Relaxed crystal structures

Bi2AlS4Br (C2/m), relaxed in HSE06+D3:
{"group": "C2/m", "cell": {"a": 11.855, "b": 3.742, "c": 8.958, "beta": 116.21}, "sites": [["Bi", "4i", 0.2078, 0, 0.7508], ["Al", "2a", 0, 0, 0], ["S", "4i", 0.1497, 0, 0.2838], ["S", "4i", 0.3886, 0, 0.0577], ["Br", "2d", 0, 0.5, 0.5]]}

KBiS2 (R-3m), relaxed in HSE06+D3:
{"group": "R-3m", "cell": {"a": 4.049, "c": 21.749}, "sites": [["K", "3a", 0, 0, 0], ["Bi", "3b", 0, 0, 0.5], ["S", "6c", 0, 0, 0.2385]]}

KBiS2 (I41/amd), relaxed in HSE06+D3:
{"group": "I4_1/amd", "origin": 1, "cell": {"a": 5.798, "c": 11.939}, "sites": [["K", "4a", 0, 0, 0], ["Bi", "4b", 0, 0, 0.5], ["S", "8e", 0, 0, 0.2696]]}

CaBi2S4 (R-3m), relaxed in HSE06+D3:
{"group": "R-3m", "cell": {"a": 3.976, "c": 37.197}, "sites": [["Ca", "3a", 0, 0, 0], ["Bi", "6c", 0, 0, 0.4267], ["S", "6c", 0, 0, 0.1311], ["S", "6c", 0, 0, 0.2904]]}

CaBi2Se2S2 (R-3m), relaxed in HSE06+D3:
{"group": "R-3m", "cell": {"a": 4.028, "c": 38.047}, "sites": [["Ca", "3a", 0, 0, 0], ["Bi", "6c", 0, 0, 0.4234], ["Se", "6c", 0, 0, 0.1312], ["S", "6c", 0, 0, 0.2919]]}

SrBi2Se2S2 (R-3m), relaxed in HSE06+D3:
{"group": "R-3m", "cell": {"a": 4.093, "c": 38.52}, "sites": [["Sr", "3a", 0, 0, 0], ["Bi", "6c", 0, 0, 0.4256], ["Se", "6c", 0, 0, 0.1321], ["S", "6c", 0, 0, 0.2883]]}

Bi2MgSe2S2 (R-3m), relaxed in HSE06+D3:
{"group": "R-3m", "cell": {"a": 3.934, "c": 37.138}, "sites": [["Mg", "3a", 0, 0, 0], ["Bi", "6c", 0, 0, 0.4203], ["Se", "6c", 0, 0, 0.1304], ["S", "6c", 0, 0, 0.2972]]}

CaBi2SeS3 (R3m), relaxed in HSE06+D3:
{"group": "R3m", "cell": {"a": 4.002, "c": 37.642}, "sites": [["Ca", "3a", 0, 0, 0], ["Bi", "3a", 0, 0, 0.4249], ["Bi", "3a", 0, 0, 0.5748], ["Se", "3a", 0, 0, 0.1334], ["S", "3a", 0, 0, 0.8711], ["S", "3a", 0, 0, 0.2906], ["S", "3a", 0, 0, 0.7084]]}

Bi2MgS4 (R-3m), relaxed in HSE06+D3:
{"group": "R-3m", "cell": {"a": 3.881, "c": 36.305}, "sites": [["Mg", "3a", 0, 0, 0], ["Bi", "6c", 0, 0, 0.4235], ["S", "6c", 0, 0, 0.1303], ["S", "6c", 0, 0, 0.2959]]}

LiBiS2 (R-3m), relaxed in HSE06+D3:
{"group": "R-3m", "cell": {"a": 3.882, "c": 18.327}, "sites": [["Li", "3a", 0, 0, 0], ["Bi", "3b", 0, 0, 0.5], ["S", "6c", 0, 0, 0.2566]]}
